Relaxed point defects in ZnAlON (P3m1)

Each is one defect in a periodic cell, named by the atoms that it adds and removes. Nearby atoms may have rearranged, and its site needn't be the most stable one. Unless it was free, the lattice is the bulk crystal's, which may come from another functional.

O in place of one Al atom (Al15N16O17Zn16, charge +2, atomic moments summing to 0.7 μB), loosely relaxed in r2SCAN:
64
Lattice="7.8386 -2.7154 5.1501 7.8386 -2.7154 -5.1501 1.5677 8.1461 5.1501" pbc="T T T"
O 8.337 -0.618 -2.8
O 12.522 -3.632 -0.881
O 4.697 -0.914 -0.85
O 10.967 -0.897 -0.842
O 6.273 1.817 -0.848
O 9.41 1.802 -0.843
O 7.87 -0.884 -0.636
Zn 10.98 -2.732 0.004
Zn 3.121 -0.029 -0.013
Zn 6.246 0.013 -0.033
Zn 7.827 2.729 0.003
Zn 9.448 0.024 0.062
N 13.833 -2.556 1.833
N 9.404 5.11 1.832
N 6.255 -0.007 1.948
N 10.955 -2.716 1.96
N 3.127 -0.009 1.956
N 9.414 0.006 2.025
N 12.526 0.017 1.968
N 1.533 2.698 2.001
N 4.697 2.718 1.956
N 7.826 2.701 1.96
N 10.981 2.694 1.969
N 6.251 5.421 1.964
Al 7.825 -0.912 2.444
Al 12.48 -3.66 2.508
Al 4.701 -0.933 2.467
Al 10.991 -0.915 2.486
Al 14.09 -0.839 2.511
Al 6.276 1.801 2.471
Al 9.404 1.832 2.486
Al 12.542 1.811 2.494
Al 4.693 4.521 2.494
Al 7.773 4.494 2.507
Al 11.02 4.476 2.512
Al 3.296 1.709 2.556
O 7.801 -0.926 4.283
O 10.989 -0.925 4.315
O 6.261 1.811 4.273
O 9.395 1.836 4.315
O 12.535 1.809 4.303
O 15.656 1.8 4.269
O 4.69 4.52 4.293
O 7.826 4.527 4.299
O 10.979 4.526 4.302
O 3.132 7.233 4.272
Zn 9.393 -0.006 4.86
Zn 6.247 -0.01 5.087
Zn 12.552 0.013 5.142
Zn 7.805 2.721 5.136
Zn 10.988 2.721 5.142
Zn 14.105 2.714 5.145
Zn 6.255 5.423 5.143
Zn 9.403 5.406 5.116
Zn 4.725 2.729 5.16
Zn 3.158 5.444 5.161
N 7.826 2.716 7.105
N 10.974 2.711 7.106
N 6.258 5.425 7.099
N 9.392 5.422 7.098
Al 7.812 4.54 7.617
Al 10.968 4.537 7.62
Al 9.399 2.005 7.706
Zn 9.386 5.416 10.236

O in place of one Al atom (Al15N16O17Zn16, charge -2, atomic moments summing to 0.8 μB), loosely relaxed in r2SCAN:
64
Lattice="7.8386 -2.7154 5.1501 7.8386 -2.7154 -5.1501 1.5677 8.1461 5.1501" pbc="T T T"
O 7.203 0.069 -2.424
O 12.521 -3.64 -0.855
O 4.709 -0.922 -0.895
O 11.003 -0.919 -0.87
O 9.399 1.834 -0.88
O 6.225 1.908 -0.823
Zn 6.283 0.043 -0.119
Zn 10.952 -2.723 -0.019
Zn 3.147 -0.014 -0.002
Zn 12.572 -0.028 0.025
Zn 9.523 0.066 -0.001
Zn 7.845 2.733 0.013
O 7.906 -0.934 0.084
N 13.896 -2.635 1.802
N 1.798 2.844 1.797
N 9.396 5.225 1.848
N 10.957 -2.72 1.946
N 6.2 0.015 1.948
N 3.131 -0.024 1.958
N 9.506 0.039 2
N 12.581 0.003 1.983
N 4.703 2.706 1.981
N 7.821 2.663 1.97
N 11.01 2.689 1.957
N 6.246 5.389 1.96
Al 7.855 -0.917 2.116
Al 7.861 4.509 2.442
Al 10.937 4.522 2.441
Al 12.491 -3.677 2.459
Al 4.699 -0.91 2.481
Al 11.013 -0.905 2.497
Al 14.167 -0.918 2.52
Al 3.137 1.774 2.474
Al 6.26 1.779 2.48
Al 9.428 1.819 2.491
Al 12.552 1.8 2.49
Al 4.687 4.499 2.502
O 7.857 -0.926 4.113
O 11.002 -0.937 4.3
O 6.268 1.801 4.288
O 9.402 1.836 4.297
O 12.531 1.818 4.301
O 15.643 1.803 4.284
O 4.698 4.507 4.312
O 7.806 4.507 4.264
O 10.997 4.494 4.264
O 3.179 7.229 4.285
Zn 6.355 -0.078 5.027
Zn 7.841 -2.647 5.129
Zn 9.329 -0.059 5.065
Zn 7.823 2.705 5.129
Zn 14.11 2.703 5.147
Zn 9.408 5.314 5.104
Zn 6.28 5.428 5.14
Zn 12.5 0.022 5.177
Zn 10.963 2.703 5.154
Zn 3.125 5.452 5.152
N 7.833 2.743 7.081
N 10.987 2.713 7.118
N 9.407 5.335 7.123
N 6.271 5.428 7.105
Al 9.373 1.82 7.611
Al 7.84 4.525 7.637
Al 10.965 4.514 7.641

N in place of one Zn atom (Al16N17O16Zn15, charge +1), loosely relaxed in r2SCAN:
64
Lattice="7.8386 -2.7154 5.1501 7.8386 -2.7154 -5.1501 1.5677 8.1461 5.1501" pbc="T T T"
N 7.833 -2.694 -3.576
Al 7.845 -0.589 -2.596
O 12.518 -3.611 -0.866
O 4.737 -0.915 -0.862
O 7.853 -0.95 -0.889
O 10.97 -0.909 -0.869
O 6.275 1.773 -0.865
O 9.405 1.782 -0.865
Zn 10.984 -2.694 0.008
Zn 3.133 0.007 -0.04
Zn 6.264 -0.01 -0.004
Zn 9.431 -0.006 0.008
Zn 7.85 2.719 -0.032
N 9.4 5.429 0.413
N 14.09 -2.7 1.941
N 3.173 0.015 1.942
N 6.287 -0.015 1.944
N 1.599 2.737 1.942
N 4.716 2.718 1.946
N 7.839 2.683 1.947
N 10.978 2.687 1.942
N 6.241 5.445 1.948
N 10.974 -2.71 1.954
N 9.414 -0.007 1.956
N 12.534 -0.008 1.951
Al 12.526 -3.608 2.493
Al 4.752 -0.915 2.479
Al 7.851 -0.913 2.524
Al 10.973 -0.909 2.488
Al 14.093 -0.872 2.484
Al 3.156 1.822 2.483
Al 6.255 1.769 2.48
Al 9.409 1.787 2.492
Al 12.564 1.774 2.483
Al 4.66 4.526 2.481
Al 7.556 4.363 2.561
Al 11.263 4.365 2.557
O 10.997 -0.894 4.295
O 7.842 -0.745 4.287
O 15.517 1.718 4.277
O 6.262 1.833 4.282
O 9.413 1.838 4.288
O 12.511 1.829 4.284
O 4.722 4.499 4.283
O 7.869 4.541 4.267
O 10.945 4.555 4.26
O 3.292 7.152 4.279
Zn 6.273 -0.011 5.114
Zn 9.414 -0.011 5.111
Zn 12.566 0.011 5.125
Zn 4.698 2.708 5.138
Zn 7.839 2.686 5.147
Zn 10.961 2.707 5.148
Zn 14.116 2.719 5.119
Zn 3.129 5.434 5.114
Zn 6.245 5.444 5.146
Zn 9.402 5.425 5.199
N 7.838 2.706 7.1
N 10.971 2.732 7.094
N 6.264 5.432 7.099
N 9.402 5.427 7.141
Al 9.423 1.853 7.629
Al 7.835 4.521 7.669
Al 10.976 4.536 7.672

N in place of one Zn atom (Al16N17O16Zn15, charge +3), loosely relaxed in r2SCAN:
64
Lattice="7.8386 -2.7154 5.1501 7.8386 -2.7154 -5.1501 1.5677 8.1461 5.1501" pbc="T T T"
N 7.518 -2.536 -3.764
Al 7.836 -0.749 -2.725
O 7.856 -0.959 -0.952
O 12.53 -3.613 -0.866
O 10.982 -0.913 -0.852
O 4.737 -0.904 -0.825
O 6.318 1.836 -0.831
O 9.422 1.781 -0.847
Zn 10.934 -2.686 0.009
Zn 3.087 -0.028 -0.049
Zn 6.293 -0.019 -0.025
Zn 9.423 -0.035 -0.013
Zn 7.899 2.562 0.041
Zn 4.73 2.693 0.018
N 15.195 -5.156 0.121
Zn 13.904 -2.581 0.059
N 3.182 0.004 1.932
N 10.986 2.658 1.94
N 10.984 -2.723 1.952
N 14.081 -2.674 1.972
N 6.32 -0.023 1.979
N 9.4 -0.03 1.992
N 12.547 -0.018 1.952
N 1.595 2.724 1.952
N 4.725 2.697 1.977
N 7.857 2.69 1.958
N 6.23 5.449 1.964
Al 7.858 -0.97 2.357
Al 7.701 4.453 2.425
Al 12.528 -3.608 2.527
Al 4.752 -0.91 2.473
Al 10.991 -0.928 2.486
Al 14.11 -0.864 2.512
Al 3.158 1.805 2.497
Al 6.283 1.791 2.496
Al 9.413 1.782 2.501
Al 12.577 1.76 2.471
Al 11.27 4.347 2.514
Al 4.679 4.505 2.51
O 7.895 4.538 4.198
O 10.961 4.514 4.227
O 11 -0.911 4.292
O 6.313 1.811 4.304
O 9.384 1.77 4.307
O 12.549 1.793 4.282
O 4.733 4.519 4.311
O 3.18 7.206 4.276
O 7.708 -1.355 4.591
O 16.002 2.13 4.59
Zn 4.695 2.739 5.14
Zn 10.951 2.698 5.145
Zn 6.292 5.426 5.125
Zn 9.424 5.418 5.095
Zn 3.143 5.477 5.109
Zn 9.588 0.041 5.187
Zn 7.856 2.74 5.154
Zn 13.884 2.824 5.205
N 10.983 2.702 7.091
N 6.309 5.417 7.134
N 9.451 5.405 7.058
N 7.857 2.746 7.159
Al 7.9 4.557 7.521
Al 9.435 1.827 7.649
Al 11.01 4.5 7.664

N in place of one Zn atom (Al16N17O16Zn15, charge -1), loosely relaxed in r2SCAN:
64
Lattice="7.8386 -2.7154 5.1501 7.8386 -2.7154 -5.1501 1.5677 8.1461 5.1501" pbc="T T T"
N 8.448 -2.533 -3.309
Al 7.847 -0.765 -2.736
O 12.55 -3.62 -0.886
O 4.743 -0.907 -0.899
O 7.865 -0.902 -0.928
O 10.962 -0.908 -0.904
O 6.275 1.813 -0.879
O 9.392 1.824 -0.879
Zn 3.112 0.008 -0.056
Zn 6.294 0.001 -0.061
Zn 10.993 -2.707 -0.042
Zn 9.41 0.016 -0.047
Zn 7.856 2.791 -0.038
N 7.846 -2.707 1.901
N 10.982 -2.696 1.911
N 14.087 -2.637 1.913
N 3.284 0.01 1.918
N 6.316 -0.023 1.898
N 9.429 0.001 1.912
N 12.54 0.003 1.927
N 4.704 2.725 1.929
N 7.806 2.653 1.936
N 11.001 2.658 1.92
N 1.606 2.812 1.926
N 6.132 5.43 1.93
N 8.784 5.597 2.057
Al 12.544 -3.611 2.447
Al 3.131 1.82 2.439
Al 11.262 4.395 2.439
Al 4.794 -0.92 2.457
Al 7.872 -0.912 2.486
Al 10.982 -0.901 2.454
Al 14.102 -0.864 2.463
Al 6.241 1.751 2.451
Al 9.408 1.796 2.461
Al 12.57 1.779 2.462
Al 7.521 4.367 2.529
Al 4.598 4.536 2.46
O 7.854 -0.76 4.233
O 15.585 1.775 4.244
O 10.991 4.535 4.209
O 3.26 7.205 4.24
O 10.999 -0.886 4.263
O 6.235 1.818 4.253
O 9.414 1.838 4.26
O 12.524 1.829 4.265
O 4.667 4.506 4.266
O 7.779 4.494 4.291
Zn 6.314 -0.042 5.106
Zn 9.39 -0.037 5.109
Zn 12.558 0.02 5.11
Zn 4.684 2.711 5.112
Zn 7.823 2.658 5.123
Zn 10.964 2.726 5.113
Zn 14.162 2.708 5.114
Zn 9.394 5.429 5.085
Zn 3.091 5.509 5.098
Zn 6.208 5.454 5.116
N 7.827 2.738 7.076
N 10.931 2.76 7.063
N 6.272 5.432 7.074
Al 9.394 1.873 7.612
Al 7.854 4.543 7.64
Al 10.978 4.557 7.639

N in place of one Zn atom (Al16N17O16Zn15, charge -3), loosely relaxed in r2SCAN:
64
Lattice="7.8386 -2.7154 5.1501 7.8386 -2.7154 -5.1501 1.5677 8.1461 5.1501" pbc="T T T"
N 7.84 -1.992 -4.338
Al 7.838 -0.889 -2.708
O 12.57 -3.671 -0.887
O 7.844 -0.872 -0.855
O 11.015 -0.928 -0.857
O 6.258 1.842 -0.863
O 9.403 1.846 -0.885
O 4.68 -0.936 -0.845
Zn 7.833 -2.71 -0.056
Zn 6.243 0.024 -0.097
Zn 9.439 0.025 -0.099
Zn 11.059 -2.731 -0.026
Zn 3.054 -0.051 0.004
Zn 7.866 2.773 -0.013
Zn 14.303 -3.357 0.136
N 6.231 0.009 1.847
N 9.458 0.016 1.846
N 7.838 -2.682 1.934
N 10.978 -2.702 1.925
N 4.704 2.723 1.927
N 7.836 2.69 1.947
N 10.992 2.721 1.949
N 14.057 -2.682 2.049
N 3.144 0 1.974
N 12.541 0.021 1.976
N 1.624 2.747 2.05
N 6.263 5.425 1.98
N 9.4 5.393 2.17
Al 7.843 -0.829 2.384
Al 12.521 -3.609 2.509
Al 4.726 -0.91 2.456
Al 10.97 -0.898 2.465
Al 14.112 -0.888 2.477
Al 3.158 1.818 2.495
Al 6.265 1.784 2.489
Al 9.417 1.794 2.493
Al 12.553 1.824 2.484
Al 4.682 4.524 2.484
Al 7.817 4.486 2.517
Al 10.996 4.514 2.511
O 7.846 -0.275 4.012
O 15.497 1.684 4.176
O 6.204 1.905 4.248
O 9.473 1.91 4.248
O 3.305 7.129 4.194
O 10.967 -0.941 4.273
O 12.542 1.824 4.287
O 4.662 4.499 4.286
O 7.826 4.486 4.321
O 11.022 4.54 4.318
Zn 12.501 0.005 5.112
Zn 7.839 2.516 5.082
Zn 10.967 2.694 5.133
Zn 6.244 5.388 5.106
Zn 3.094 5.496 5.139
Zn 4.73 2.695 5.163
Zn 14.191 2.654 5.153
Zn 9.224 -0.626 5.288
N 7.844 2.701 7.05
N 10.979 2.729 7.078
N 6.265 5.436 7.062
Al 9.415 1.829 7.601
Al 7.839 4.518 7.601
Al 10.975 4.54 7.621

N in place of one Zn atom (Al16N17O16Zn15, charge +2, atomic moments summing to 0.8 μB), loosely relaxed in r2SCAN:
64
Lattice="7.8386 -2.7154 5.1501 7.8386 -2.7154 -5.1501 1.5677 8.1461 5.1501" pbc="T T T"
N 7.693 -2.635 -3.643
Al 7.821 -0.8 -2.728
O 12.506 -3.603 -0.866
O 7.843 -0.954 -0.936
O 10.965 -0.902 -0.853
O 9.422 1.786 -0.857
O 4.751 -0.895 -0.83
O 6.325 1.854 -0.825
Zn 10.897 -2.708 -0.038
Zn 13.956 -2.659 0.049
Zn 3.113 -0.018 -0.05
Zn 6.3 0 -0.005
Zn 9.398 -0.027 -0.006
Zn 7.915 2.631 0.032
Zn 4.721 2.712 0.005
N 15.421 -5.284 0.126
N 10.98 -2.711 1.922
N 3.138 0.01 1.923
N 10.967 2.685 1.936
N 14.083 -2.671 1.98
N 6.303 -0.028 2.002
N 9.381 -0.032 2.001
N 12.544 0.003 1.96
N 1.577 2.719 1.955
N 4.717 2.698 1.969
N 7.847 2.698 1.965
N 6.241 5.453 1.971
Al 7.843 -0.975 2.432
Al 7.741 4.485 2.424
Al 11.035 4.478 2.363
Al 12.526 -3.601 2.516
Al 4.698 -0.897 2.477
Al 10.987 -0.916 2.475
Al 14.107 -0.863 2.512
Al 3.146 1.809 2.491
Al 6.277 1.795 2.504
Al 9.407 1.788 2.499
Al 12.553 1.8 2.476
Al 4.689 4.51 2.493
O 7.885 4.54 4.215
O 10.9 4.544 4.156
O 3.266 7.15 4.245
O 10.992 -0.904 4.284
O 6.314 1.784 4.315
O 9.374 1.761 4.309
O 12.568 1.816 4.289
O 4.747 4.496 4.299
O 7.721 -1.322 4.635
O 15.98 2.109 4.633
Zn 4.701 2.71 5.142
Zn 10.956 2.732 5.095
Zn 3.163 5.435 5.109
Zn 6.291 5.43 5.131
Zn 9.411 5.422 5.127
Zn 9.527 0.003 5.177
Zn 7.848 2.744 5.159
Zn 13.983 2.809 5.192
N 10.98 2.697 7.06
N 6.306 5.428 7.143
N 9.447 5.403 7.095
N 7.855 2.754 7.165
Al 9.43 1.819 7.635
Al 11.021 4.492 7.64
Al 7.891 4.561 7.581

N in place of one Zn atom (Al16N17O16Zn15, charge -2, atomic moments summing to 0.7 μB), loosely relaxed in r2SCAN:
64
Lattice="7.8386 -2.7154 5.1501 7.8386 -2.7154 -5.1501 1.5677 8.1461 5.1501" pbc="T T T"
N 7.835 -2.044 -4.351
Al 7.842 -0.832 -2.61
O 12.561 -3.665 -0.88
O 4.693 -0.939 -0.859
O 11.002 -0.928 -0.868
O 6.262 1.825 -0.874
O 9.405 1.824 -0.892
O 7.846 -0.905 -0.825
Zn 6.233 0.023 -0.074
Zn 9.454 0.026 -0.072
Zn 11.033 -2.73 -0.027
Zn 3.081 -0.056 -0.009
Zn 7.865 2.757 -0.018
Zn 14.264 -3.253 0.107
N 10.982 -2.711 1.929
N 6.232 0.008 1.861
N 9.456 0.012 1.863
N 4.703 2.722 1.929
N 10.984 2.721 1.949
N 7.835 -2.688 1.956
N 14.09 -2.702 2.028
N 3.145 0.004 1.962
N 12.539 0.011 1.966
N 1.594 2.727 2.025
N 7.84 2.693 1.951
N 6.262 5.427 1.963
N 9.401 5.416 2.049
Al 7.843 -0.836 2.385
Al 12.525 -3.618 2.497
Al 4.724 -0.912 2.459
Al 10.971 -0.905 2.466
Al 14.112 -0.884 2.467
Al 3.159 1.815 2.487
Al 6.266 1.785 2.496
Al 9.415 1.79 2.502
Al 12.549 1.816 2.477
Al 4.683 4.525 2.48
Al 7.791 4.484 2.502
Al 11.02 4.507 2.497
O 7.843 -0.318 4.025
O 15.547 1.707 4.214
O 3.259 7.163 4.23
O 10.971 -0.942 4.277
O 12.538 1.818 4.28
O 6.211 1.879 4.264
O 9.471 1.877 4.268
O 4.672 4.508 4.283
O 7.844 4.503 4.295
O 10.995 4.548 4.293
Zn 12.512 0.003 5.112
Zn 7.842 2.543 5.083
Zn 14.17 2.649 5.136
Zn 4.723 2.697 5.15
Zn 10.967 2.696 5.132
Zn 6.253 5.386 5.112
Zn 9.399 5.405 5.143
Zn 3.098 5.488 5.131
Zn 9.263 -0.526 5.252
N 7.845 2.703 7.056
N 10.979 2.73 7.084
N 6.267 5.432 7.071
Al 9.416 1.83 7.597
Al 7.839 4.517 7.625
Al 10.972 4.541 7.642

N in place of one Al atom (Al15N17O16Zn16, charge +2), loosely relaxed in r2SCAN:
64
Lattice="7.8386 -2.7154 5.1501 7.8386 -2.7154 -5.1501 1.5677 8.1461 5.1501" pbc="T T T"
N 7.835 -2.306 -3.199
N 7.836 -0.911 -3.074
Al 4.733 -0.997 -2.645
O 4.748 -0.908 -0.872
O 10.949 -0.907 -0.865
O 6.274 1.784 -0.859
O 9.398 1.781 -0.866
O 12.541 -3.619 -0.837
O 7.847 -0.905 -0.711
Zn 7.845 -2.668 0.014
Zn 10.958 -2.716 -0.001
Zn 3.176 -0.033 -0.032
Zn 6.319 -0.029 0.016
Zn 9.373 -0.025 0.015
Zn 12.519 -0.004 -0.008
Zn 4.708 2.7 -0.011
Zn 7.838 2.694 0
Zn 10.966 2.689 -0.011
N 3.151 -0.02 1.937
N 6.233 5.402 1.933
N 14.471 -2.933 1.953
N 11.047 -2.747 1.967
N 12.583 -0.06 1.961
N 6.278 0.024 1.992
N 9.439 0.014 1.993
N 1.197 2.496 1.953
N 4.618 2.695 1.96
N 7.851 2.786 1.967
N 10.949 2.773 1.959
Al 7.856 -0.9 2.438
Al 4.724 -0.911 2.487
Al 10.993 -0.924 2.494
Al 14.182 -0.886 2.515
Al 3.104 1.724 2.51
Al 6.251 1.837 2.481
Al 9.405 1.83 2.493
Al 12.538 1.802 2.478
Al 4.663 4.497 2.494
Al 7.782 4.589 2.503
Al 11.029 4.572 2.513
O 7.838 -0.911 4.269
O 10.97 -0.925 4.316
O 6.268 1.825 4.304
O 9.39 1.81 4.315
O 12.516 1.79 4.285
O 15.684 1.8 4.312
O 4.708 4.522 4.302
O 10.958 4.531 4.29
O 7.864 4.56 4.277
O 3.152 7.223 4.303
Zn 7.853 -2.711 5.007
Zn 6.287 0.002 5.007
Zn 9.394 -0.012 5.006
Zn 10.967 2.717 5.139
Zn 14.079 2.69 5.111
Zn 7.833 2.762 5.118
Zn 6.278 5.428 5.152
N 10.92 2.644 7.109
N 7.835 2.73 7.087
N 6.271 5.426 7.118
N 9.436 5.416 7.141
Al 7.847 4.538 7.636
Al 10.993 4.487 7.631
Al 9.322 1.818 7.659

N in place of one Al atom (Al15N17O16Zn16, charge -2), loosely relaxed in r2SCAN:
64
Lattice="7.8386 -2.7154 5.1501 7.8386 -2.7154 -5.1501 1.5677 8.1461 5.1501" pbc="T T T"
N 7.831 -1.362 -3.13
O 12.529 -3.649 -0.855
O 4.662 -0.926 -0.866
O 11.036 -0.917 -0.868
O 6.262 1.836 -0.869
O 9.409 1.836 -0.877
Zn 6.198 0.035 -0.052
Zn 11.007 -2.709 0.004
Zn 3.127 0.016 0.002
Zn 9.508 0.035 -0.041
Zn 7.834 2.693 -0.009
O 7.853 -0.903 0.066
N 9.403 5.383 1.814
N 13.819 -2.592 1.855
N 1.832 2.818 1.851
N 10.898 -2.702 1.959
N 3.14 0.003 1.965
N 6.205 0.047 1.969
N 9.484 0.06 1.976
N 12.537 0.057 1.972
N 4.775 2.726 1.964
N 7.867 2.725 1.957
N 10.979 2.756 1.959
N 6.257 5.431 1.971
Al 7.843 -0.9 2.157
Al 12.485 -3.602 2.469
Al 4.71 -0.892 2.5
Al 10.987 -0.89 2.49
Al 14.089 -0.922 2.466
Al 3.186 1.825 2.468
Al 6.299 1.809 2.5
Al 9.432 1.824 2.5
Al 12.534 1.838 2.489
Al 4.693 4.516 2.492
Al 7.818 4.528 2.479
Al 10.99 4.549 2.486
O 7.845 -0.923 4.113
O 11.001 -0.924 4.291
O 6.31 1.817 4.297
O 9.404 1.836 4.296
O 12.522 1.823 4.298
O 15.596 1.777 4.285
O 4.699 4.509 4.304
O 7.831 4.531 4.276
O 10.986 4.531 4.279
O 3.174 7.217 4.294
Zn 9.307 -0.075 5.149
Zn 3.132 5.426 5.145
Zn 6.264 5.434 5.141
Zn 6.399 -0.087 5.173
Zn 12.519 0.004 5.153
Zn 4.755 2.677 5.167
Zn 7.845 2.699 5.153
Zn 10.954 2.702 5.16
Zn 14.087 2.723 5.158
Zn 9.414 5.345 5.151
N 7.828 2.7 7.11
N 10.992 2.736 7.116
N 6.265 5.442 7.105
N 9.373 5.343 7.154
Al 9.412 1.785 7.605
Al 7.81 4.498 7.635
Al 10.948 4.521 7.642
Zn 9.382 5.432 10.119

N in place of one Al atom (Al15N17O16Zn16, charge -4), loosely relaxed in r2SCAN:
64
Lattice="7.8386 -2.7154 5.1501 7.8386 -2.7154 -5.1501 1.5677 8.1461 5.1501" pbc="T T T"
N 9.196 -0.119 -2.346
O 12.502 -3.691 -0.86
O 4.626 -0.934 -0.865
O 6.216 1.845 -0.857
O 11.165 -1.018 -0.778
O 9.402 2.034 -0.777
Zn 9.455 0.029 -0.274
Zn 6.155 0.046 -0.07
Zn 15.625 -5.34 0.011
Zn 10.969 -2.78 0.017
Zn 14.168 -2.809 0.016
Zn 3.091 0.063 0.024
Zn 7.778 2.743 0.018
O 7.796 -0.927 0.059
Zn 4.597 2.699 0.073
N 1.972 2.949 1.385
N 13.853 -2.621 1.862
N 6.147 0.026 1.94
N 9.46 0.034 1.912
N 9.357 5.167 1.86
N 10.892 -2.735 1.965
N 3.101 0.003 1.98
N 12.553 0.041 1.976
N 4.711 2.711 2.038
N 7.78 2.655 1.966
N 11.016 2.707 1.975
N 6.226 5.406 1.984
Al 7.801 -0.926 2.051
Al 10.984 -0.904 2.414
Al 9.413 1.822 2.414
Al 12.5 -3.62 2.461
Al 14.091 -0.953 2.473
Al 4.661 -0.903 2.499
Al 3.042 1.839 2.527
Al 6.24 1.774 2.519
Al 12.535 1.807 2.519
Al 1.546 4.432 2.527
Al 4.673 4.51 2.527
Al 7.817 4.491 2.46
Al 10.92 4.538 2.471
O 7.7 -0.984 4.006
O 11.02 -0.936 4.207
O 9.401 1.867 4.207
O 6.319 1.779 4.312
O 12.504 1.791 4.333
O 15.594 1.811 4.288
O 4.69 4.519 4.333
O 7.774 4.476 4.284
O 10.975 4.465 4.291
O 3.132 7.3 4.31
Zn 9.206 -0.115 4.818
Zn 9.387 5.309 5.079
Zn 7.869 2.649 5.172
Zn 10.905 2.636 5.222
Zn 4.78 2.685 5.181
Zn 14.077 2.697 5.177
Zn 6.262 5.428 5.151
Zn 3.148 5.512 5.18
N 7.823 2.683 7.128
N 9.364 5.312 7.089
N 6.258 5.424 7.117
N 10.974 2.727 7.187
Al 7.817 4.487 7.647
Al 10.925 4.52 7.667

N in place of one Al atom (Al15N17O16Zn16, charge +1, atomic moments summing to 0.8 μB), loosely relaxed in r2SCAN:
64
Lattice="7.8386 -2.7154 5.1501 7.8386 -2.7154 -5.1501 1.5677 8.1461 5.1501" pbc="T T T"
N 7.836 -2.35 -3.231
N 7.838 -0.91 -3.048
Al 4.767 -0.979 -2.655
O 4.742 -0.911 -0.872
O 10.955 -0.91 -0.867
O 6.272 1.791 -0.861
O 9.399 1.788 -0.867
O 12.537 -3.624 -0.841
O 7.847 -0.906 -0.614
Zn 7.846 -2.687 0.016
Zn 10.96 -2.717 -0.004
Zn 3.171 -0.031 -0.031
Zn 6.304 -0.018 0.02
Zn 9.388 -0.016 0.019
Zn 12.521 -0.01 -0.01
Zn 4.705 2.699 -0.013
Zn 7.838 2.697 -0.005
Zn 10.961 2.697 -0.012
N 14.43 -2.909 1.919
N 3.142 -0.016 1.938
N 1.241 2.522 1.921
N 6.238 5.406 1.938
N 11.049 -2.753 1.966
N 12.585 -0.06 1.961
N 6.269 0.026 1.996
N 9.453 0.022 1.996
N 4.616 2.697 1.959
N 7.847 2.789 1.965
N 10.949 2.775 1.959
Al 7.86 -0.899 2.423
Al 4.715 -0.903 2.491
Al 10.995 -0.928 2.496
Al 14.183 -0.928 2.503
Al 3.07 1.741 2.5
Al 6.246 1.834 2.484
Al 9.401 1.833 2.495
Al 12.541 1.805 2.475
Al 4.668 4.499 2.493
Al 7.812 4.609 2.494
Al 10.996 4.593 2.502
O 7.844 -0.909 4.239
O 10.975 -0.925 4.31
O 6.267 1.827 4.299
O 9.391 1.814 4.309
O 12.518 1.791 4.282
O 15.679 1.801 4.308
O 4.706 4.522 4.303
O 10.963 4.525 4.287
O 7.858 4.554 4.276
O 3.155 7.223 4.297
Zn 7.853 -2.693 5.039
Zn 6.301 -0.011 5.038
Zn 9.385 -0.017 5.048
Zn 10.964 2.714 5.137
Zn 14.084 2.693 5.115
Zn 7.832 2.754 5.119
Zn 6.282 5.431 5.148
N 10.92 2.641 7.109
N 7.832 2.72 7.088
N 6.277 5.428 7.116
N 9.433 5.408 7.143
Al 9.319 1.781 7.649
Al 7.852 4.527 7.64
Al 10.988 4.485 7.633

N in place of one Al atom (Al15N17O16Zn16, charge -1, atomic moments summing to 0.7 μB), loosely relaxed in r2SCAN:
64
Lattice="7.8386 -2.7154 5.1501 7.8386 -2.7154 -5.1501 1.5677 8.1461 5.1501" pbc="T T T"
N 7.867 -2.654 -3.292
N 7.879 -1.445 -2.767
O 12.507 -3.643 -0.86
O 4.673 -0.927 -0.882
O 11.015 -0.918 -0.886
O 6.263 1.822 -0.884
O 9.412 1.812 -0.889
Zn 10.98 -2.704 0.003
Zn 3.138 0.005 -0.013
Zn 6.187 0.036 -0.034
Zn 9.503 0.031 -0.024
Zn 7.838 2.673 -0.032
O 7.845 -0.898 0.079
N 13.927 -2.659 1.843
N 1.712 2.733 1.841
N 3.146 -0.003 1.949
N 7.868 2.739 1.939
N 10.98 2.747 1.946
N 10.917 -2.718 1.962
N 12.544 0.025 1.956
N 6.2 0.058 1.979
N 9.489 0.058 1.986
N 4.74 2.732 1.95
N 6.255 5.429 1.955
Al 7.84 -0.887 2.154
Al 14.102 -0.946 2.449
Al 12.514 -3.607 2.453
Al 4.713 -0.898 2.493
Al 10.988 -0.899 2.487
Al 3.164 1.813 2.451
Al 6.282 1.824 2.486
Al 9.428 1.824 2.492
Al 12.543 1.815 2.477
Al 4.689 4.52 2.485
Al 7.779 4.519 2.478
Al 11.048 4.515 2.493
O 7.834 -0.862 4.127
O 11.005 -0.926 4.29
O 12.525 1.821 4.285
O 15.639 1.788 4.314
O 6.295 1.853 4.284
O 9.408 1.853 4.291
O 4.708 4.525 4.296
O 7.85 4.539 4.26
O 10.968 4.53 4.272
O 3.141 7.227 4.319
Zn 7.82 -2.629 4.936
Zn 6.321 -0.021 5.102
Zn 9.352 -0.029 5.083
Zn 12.533 0.006 5.138
Zn 4.725 2.698 5.148
Zn 14.088 2.721 5.142
Zn 3.13 5.414 5.13
Zn 6.279 5.437 5.142
Zn 7.843 2.714 5.151
Zn 10.966 2.707 5.157
Zn 9.411 5.349 5.179
N 7.829 2.696 7.107
N 10.971 2.709 7.116
N 6.273 5.432 7.107
N 9.383 5.351 7.177
Al 9.389 1.755 7.597
Al 7.821 4.493 7.649
Al 10.95 4.507 7.654
